Relaxed structures: Fm-3m TiC(100) on Pm-3m YPt3(100)

9 cells of TiC(100) on 5 of YPt3(100), with [01-1] along [012]; the film is strained by −0.4% and −0.4% in the plane and +0.4% along its normal. The learned potential PET-MAD placed the film on the substrate, for up to three pairs of terminations. DFT then relaxed up to 6 Å on each side of the interface, with the rest of the substrate held and the rest of the film rigid, and the same atoms of each slab alone.

The interface (54 C, 45 Pt, 54 Ti and 15 Y atoms), relaxed in r2SCAN+rVV10:
168
Lattice="4.0882 8.1764 0 -8.1764 4.0882 0 0 0 38.4" pbc="T T F"
Y -0.002 0.001 7.453
Y -4.09 4.089 7.453
Y -0.002 4.089 7.453
Y -4.09 8.177 7.453
Y -0.002 8.177 7.453
Pt -2.047 2.045 7.761
Pt -6.135 6.133 7.761
Pt -2.047 6.133 7.761
Pt 2.041 6.133 7.761
Pt -2.047 10.222 7.761
Pt -4.088 2.045 9.646
Pt 0 2.045 9.646
Pt -6.133 4.091 9.644
Pt -2.045 4.091 9.644
Pt 2.043 4.091 9.644
Pt -4.088 6.134 9.646
Pt 0 6.134 9.646
Pt -2.045 8.179 9.644
Pt 2.043 8.179 9.644
Pt -4.088 10.222 9.646
Y 0 0 11.705
Pt -2.043 2.046 11.728
Y -4.088 4.088 11.705
Y 0 4.088 11.705
Pt -6.132 6.135 11.728
Pt -2.043 6.135 11.728
Pt 2.045 6.135 11.728
Y -4.088 8.177 11.705
Y 0 8.177 11.705
Pt -2.043 10.223 11.728
Pt 2.042 4.09 13.691
Pt -4.101 6.07 13.702
Pt 0.012 6.194 13.703
Pt -4.086 2.047 13.836
Pt -0.057 2.037 13.773
Pt -6.157 4.071 13.807
Pt -2.114 4.071 13.761
Pt -1.969 8.197 13.758
Pt 2.07 8.199 13.805
Pt -4.031 10.232 13.77
Pt 2.117 6.103 15.615
Pt -6.209 6.168 15.621
Y -0.114 4.252 15.721
Pt -2.043 6.134 15.712
Y -3.971 8.019 15.705
Pt -2.035 2.101 15.85
Pt -2.05 10.167 15.845
Y -4.194 4.116 15.948
Y 0.106 8.155 15.946
Y -8.173 4.086 16.005
Pt -6.116 8.181 17.412
Pt -4.074 2.047 17.988
Pt -0.238 2.852 18.082
Pt -2.474 4.832 18.085
Pt -5.426 5.822 18.12
Pt 1.342 6.44 18.116
Pt -1.584 7.393 18.091
Pt -3.788 9.378 18.085
Pt -6.436 3.344 18.163
Pt 2.364 8.913 18.162
Ti -2.048 2.722 20.15
C 0.034 3.396 20.076
C -2.703 4.743 20.138
Ti -7.453 5.414 20.148
Ti -0.649 5.447 20.119
C -5.41 6.11 20.149
C 1.353 6.134 20.145
Ti -3.408 6.797 20.12
Ti 3.396 6.827 20.144
C -1.353 7.501 20.141
C -4.091 8.848 20.077
C 0.016 10.211 20.113
C -6.791 3.415 20.164
Ti -4.715 4.075 20.189
Ti -6.117 8.165 20.153
Ti 0.658 8.17 20.192
C 2.735 8.829 20.162
Ti -2.005 9.523 20.154
C -6.116 8.166 22.248
Ti -1.349 0.675 22.275
C -2.025 2.716 22.267
Ti 0.015 3.392 22.264
C -4.745 4.076 22.278
Ti -2.7 4.762 22.273
C -7.477 5.442 22.262
C -0.664 5.436 22.251
Ti -5.431 6.123 22.274
Ti 1.374 6.122 22.273
C -3.392 6.808 22.251
Ti -1.357 7.482 22.273
C 0.69 8.168 22.279
Ti -4.072 8.852 22.263
C -2.031 9.529 22.268
Ti 0.017 10.211 22.298
C -4.757 10.89 22.26
Ti -2.708 11.569 22.276
Ti -2.025 2.717 24.428
C -6.797 3.398 24.431
C 0.018 3.397 24.42
Ti -4.754 4.08 24.432
C -2.706 4.761 24.428
Ti -7.478 5.441 24.423
Ti -0.664 5.441 24.424
C -5.434 6.123 24.427
C 1.378 6.122 24.427
Ti -3.392 6.804 24.423
C -1.35 7.483 24.429
Ti -6.116 8.166 24.428
Ti 0.698 8.164 24.432
C -4.075 8.848 24.42
C 2.741 8.847 24.431
Ti -2.031 9.528 24.429
C 0.016 10.211 24.426
Ti -4.755 10.891 24.422
Ti -1.347 0.672 26.589
Ti -4.072 2.035 26.589
C -2.028 2.714 26.597
Ti -6.798 3.398 26.589
Ti 0.016 3.398 26.589
C -4.753 4.077 26.597
Ti -2.709 4.761 26.589
C -7.479 5.44 26.597
C -0.665 5.44 26.597
Ti -5.435 6.123 26.589
Ti 1.379 6.123 26.589
C -3.391 6.803 26.597
Ti -1.347 7.486 26.589
C -6.116 8.165 26.597
C 0.698 8.165 26.597
Ti -4.072 8.849 26.589
C -2.028 9.528 26.597
C -4.753 10.891 26.597
Ti -2.028 2.717 28.737
Ti -4.754 4.079 28.737
Ti -7.479 5.442 28.737
Ti -0.666 5.442 28.737
Ti -3.391 6.805 28.737
Ti -6.117 8.168 28.737
Ti 0.697 8.168 28.737
Ti -2.028 9.53 28.737
Ti -4.754 10.893 28.737
C 0.015 3.397 28.754
C -2.711 4.759 28.754
C -5.436 6.122 28.754
C 1.377 6.122 28.754
C -1.348 7.485 28.754
C -4.074 8.848 28.754
C 2.74 8.848 28.754
C 0.015 10.21 28.754
C -2.711 11.573 28.754
Ti 0.015 3.398 30.83
Ti -2.71 4.76 30.83
Ti -5.436 6.123 30.83
Ti 1.378 6.123 30.83
Ti -1.347 7.486 30.83
Ti -4.073 8.849 30.83
Ti 2.741 8.849 30.83
Ti 0.015 10.211 30.83
Ti -2.71 11.574 30.83
C -2.028 2.716 30.932
C -4.754 4.079 30.932
C -7.479 5.442 30.932
C -0.666 5.442 30.932
C -3.391 6.804 30.932
C -6.117 8.167 30.932
C 0.697 8.167 30.932
C -2.028 9.53 30.932
C -4.754 10.893 30.932

The strained slab of Fm-3m TiC(100) alone (54 C and 54 Ti atoms), relaxed in r2SCAN+rVV10:
108
Lattice="4.0882 8.1764 0 -8.1764 4.0882 0 0 0 24" pbc="T T F"
C 0.018 3.396 6.573
C -2.708 4.759 6.573
C -5.433 6.122 6.573
C 1.38 6.122 6.573
C -1.345 7.484 6.573
C -4.071 8.847 6.573
C 2.743 8.847 6.573
C 0.018 10.21 6.573
C -2.708 11.573 6.573
Ti -2.026 2.715 6.663
Ti -4.752 4.078 6.663
Ti -7.477 5.441 6.663
Ti -0.663 5.441 6.663
Ti -3.389 6.803 6.663
Ti -6.114 8.166 6.663
Ti 0.699 8.166 6.663
Ti -2.026 9.529 6.663
Ti -4.752 10.892 6.663
C -2.026 2.715 8.747
C -4.752 4.078 8.747
C -7.477 5.44 8.747
C -0.663 5.44 8.747
C -3.389 6.803 8.747
C -6.114 8.166 8.747
C 0.699 8.166 8.747
C -2.026 9.528 8.747
C -4.752 10.891 8.747
Ti 0.018 3.396 8.767
Ti -2.708 4.759 8.767
Ti -5.433 6.122 8.767
Ti 1.381 6.122 8.767
Ti -1.345 7.484 8.767
Ti -4.07 8.847 8.767
Ti 2.743 8.847 8.767
Ti 0.018 10.21 8.767
Ti -2.708 11.573 8.767
Ti -2.026 2.715 10.922
C 0.018 3.396 10.911
Ti -4.752 4.077 10.922
C -2.708 4.758 10.911
Ti -7.477 5.44 10.922
Ti -0.663 5.44 10.922
C -5.433 6.121 10.911
C 1.381 6.121 10.911
Ti -3.389 6.803 10.922
C -1.345 7.484 10.911
Ti -6.114 8.165 10.922
Ti 0.699 8.165 10.922
C -4.07 8.847 10.911
C 2.744 8.847 10.911
Ti -2.026 9.528 10.922
C 0.018 10.21 10.911
Ti -4.752 10.891 10.922
C -2.708 11.572 10.911
C -2.026 2.713 13.088
Ti 0.018 3.397 13.081
C -4.751 4.076 13.088
Ti -2.707 4.759 13.081
C -7.477 5.438 13.088
C -0.663 5.438 13.088
Ti -5.433 6.122 13.081
Ti 1.381 6.122 13.081
C -3.388 6.801 13.088
Ti -1.345 7.485 13.081
C -6.114 8.164 13.088
C 0.7 8.164 13.088
Ti -4.07 8.848 13.081
Ti 2.744 8.848 13.081
C -2.026 9.527 13.088
Ti 0.018 10.21 13.081
C -4.751 10.889 13.088
Ti -2.707 11.573 13.081
Ti -2.026 2.715 15.229
C 0.017 3.395 15.246
Ti -4.752 4.078 15.229
C -2.709 4.758 15.246
Ti -7.477 5.441 15.229
Ti -0.664 5.441 15.229
C -5.434 6.121 15.246
C 1.38 6.121 15.246
Ti -3.389 6.804 15.229
C -1.346 7.483 15.246
Ti -6.114 8.166 15.229
Ti 0.699 8.166 15.229
C -4.071 8.846 15.246
C 2.742 8.846 15.246
Ti -2.026 9.529 15.229
C 0.017 10.209 15.246
Ti -4.752 10.892 15.229
C -2.709 11.572 15.246
Ti 0.018 3.396 17.322
Ti -2.708 4.759 17.322
Ti -5.433 6.122 17.322
Ti 1.38 6.122 17.322
Ti -1.345 7.485 17.322
Ti -4.071 8.847 17.322
Ti 2.743 8.847 17.322
Ti 0.018 10.21 17.322
Ti -2.708 11.573 17.322
C -2.026 2.715 17.424
C -4.752 4.077 17.424
C -7.477 5.44 17.424
C -0.663 5.44 17.424
C -3.389 6.803 17.424
C -6.114 8.166 17.424
C 0.699 8.166 17.424
C -2.026 9.528 17.424
C -4.752 10.891 17.424

The interface (54 C, 45 Pt, 54 Ti and 15 Y atoms), relaxed in r2SCAN+rVV10:
168
Lattice="4.0882 8.1764 0 -8.1764 4.0882 0 0 0 38.4" pbc="T T F"
Pt -4.09 2.045 7.518
Pt -0.002 2.045 7.518
Pt -6.133 4.087 7.518
Pt -2.045 4.087 7.518
Pt 2.044 4.087 7.518
Pt -4.09 6.133 7.518
Pt -0.002 6.133 7.518
Pt -2.045 8.175 7.518
Pt 2.044 8.175 7.518
Pt -4.09 10.221 7.518
Y 0.001 0 9.469
Pt -2.045 2.044 9.49
Y -4.088 4.088 9.469
Y 0.001 4.088 9.469
Pt -6.133 6.133 9.49
Pt -2.045 6.133 9.49
Pt 2.043 6.133 9.49
Y -4.088 8.177 9.469
Y 0.001 8.177 9.469
Pt -2.045 10.221 9.49
Pt -4.089 2.044 11.521
Pt -0.001 2.044 11.521
Pt -6.133 4.086 11.521
Pt -2.045 4.086 11.521
Pt 2.043 4.086 11.521
Pt -4.089 6.132 11.521
Pt -0.001 6.132 11.521
Pt -2.045 8.174 11.521
Pt 2.043 8.174 11.521
Pt -4.089 10.22 11.521
Pt -2.041 2.059 13.518
Y -8.161 4.091 13.545
Y -4.089 4.089 13.544
Y -0.014 4.085 13.545
Pt -6.135 6.116 13.52
Pt -2.06 6.134 13.519
Y -4.085 8.161 13.545
Y -0.003 8.191 13.545
Pt -2.028 10.217 13.518
Pt 2.044 6.133 13.623
Pt -4.121 2.079 15.616
Pt -6.098 4.123 15.62
Pt -2.073 4.053 15.614
Pt -4.051 6.103 15.618
Pt -0.223 6.182 15.563
Pt -6.181 7.957 15.561
Pt 2.094 8.399 15.56
Pt -3.869 10.172 15.558
Pt 0.004 2.043 15.661
Pt -2.043 8.179 15.661
Pt 2.043 6.135 16.914
Y -4.079 4.096 17.631
Y -0.05 4.387 17.624
Y -4.388 8.133 17.622
Y 0.302 8.232 17.622
Y -4.039 11.963 17.62
Pt -1.749 2.122 17.875
Pt -6.42 6.05 17.883
Pt -2.119 6.435 17.884
Pt -1.958 9.941 17.875
C -1.356 2.74 19.92
C -6.781 5.475 19.937
C -2.702 6.817 19.933
C -1.349 9.569 19.925
C 0.041 5.402 20.04
C -5.365 8.216 20.04
C 1.314 8.171 20.038
C -4.094 10.988 20.038
C -4.071 4.104 20.074
Ti 2.061 6.149 20.056
Ti -0.711 0.714 20.222
Ti -3.418 2.062 20.172
Ti 0.751 3.414 20.226
Ti -6.113 3.453 20.171
Ti -2.028 4.758 20.175
Ti -4.722 6.148 20.174
Ti -0.676 7.463 20.227
Ti -3.376 8.925 20.222
C -0.671 0.709 22.244
C -3.394 2.061 22.238
C -6.115 3.43 22.238
C 0.708 3.416 22.246
C -2.025 4.78 22.24
C -4.744 6.151 22.239
C 2.063 6.15 22.222
C -0.672 7.505 22.245
C -3.379 8.884 22.244
Ti -1.357 2.734 22.293
Ti -4.07 4.105 22.283
Ti -6.783 5.478 22.288
Ti 0.032 5.455 22.278
Ti -2.698 6.819 22.29
Ti -5.418 8.208 22.277
Ti 1.368 8.182 22.277
Ti -1.354 9.569 22.291
Ti -4.083 10.933 22.276
Ti -0.664 0.698 24.432
Ti -3.392 2.061 24.427
C -1.345 2.743 24.401
Ti -6.115 3.429 24.427
Ti 0.702 3.425 24.433
C -4.07 4.106 24.417
Ti -2.024 4.784 24.427
C -6.793 5.469 24.401
C 0.021 5.464 24.408
Ti -4.747 6.151 24.427
Ti 2.063 6.151 24.416
C -2.707 6.83 24.401
Ti -0.662 7.511 24.433
C -5.427 8.197 24.408
C 1.376 8.192 24.408
Ti -3.389 8.877 24.433
C -1.344 9.559 24.401
C -4.072 10.926 24.407
C -0.662 0.699 26.586
C -3.388 2.061 26.586
Ti -1.344 2.745 26.578
C -6.113 3.424 26.586
C 0.7 3.424 26.586
Ti -4.069 4.107 26.578
C -2.025 4.787 26.586
Ti -6.795 5.47 26.578
Ti 0.019 5.47 26.578
C -4.75 6.149 26.586
C 2.063 6.149 26.586
Ti -2.707 6.833 26.578
C -0.662 7.512 26.586
Ti -5.432 8.196 26.578
Ti 1.381 8.196 26.578
C -3.388 8.875 26.586
Ti -1.344 9.559 26.578
Ti -4.069 10.921 26.578
Ti -0.663 0.701 28.727
Ti -3.388 2.063 28.727
C -1.345 2.743 28.744
Ti -6.114 3.426 28.727
Ti 0.7 3.426 28.727
C -4.071 4.106 28.744
Ti -2.026 4.789 28.727
C -6.796 5.469 28.744
C 0.018 5.469 28.744
Ti -4.751 6.152 28.727
Ti 2.063 6.152 28.727
C -2.708 6.832 28.744
Ti -0.663 7.514 28.727
C -5.433 8.194 28.744
C 1.38 8.194 28.744
Ti -3.388 8.877 28.727
C -1.345 9.557 28.744
C -4.071 10.92 28.744
Ti -1.344 2.745 30.82
Ti -4.07 4.107 30.82
Ti -6.795 5.47 30.82
Ti 0.018 5.47 30.82
Ti -2.707 6.833 30.82
Ti -5.433 8.195 30.82
Ti 1.381 8.195 30.82
Ti -1.344 9.558 30.82
Ti -4.07 10.921 30.82
C -0.663 0.7 30.922
C -3.388 2.063 30.922
C -6.114 3.426 30.922
C 0.7 3.426 30.922
C -2.025 4.789 30.922
C -4.751 6.151 30.922
C 2.063 6.151 30.922
C -0.663 7.514 30.922
C -3.388 8.877 30.922
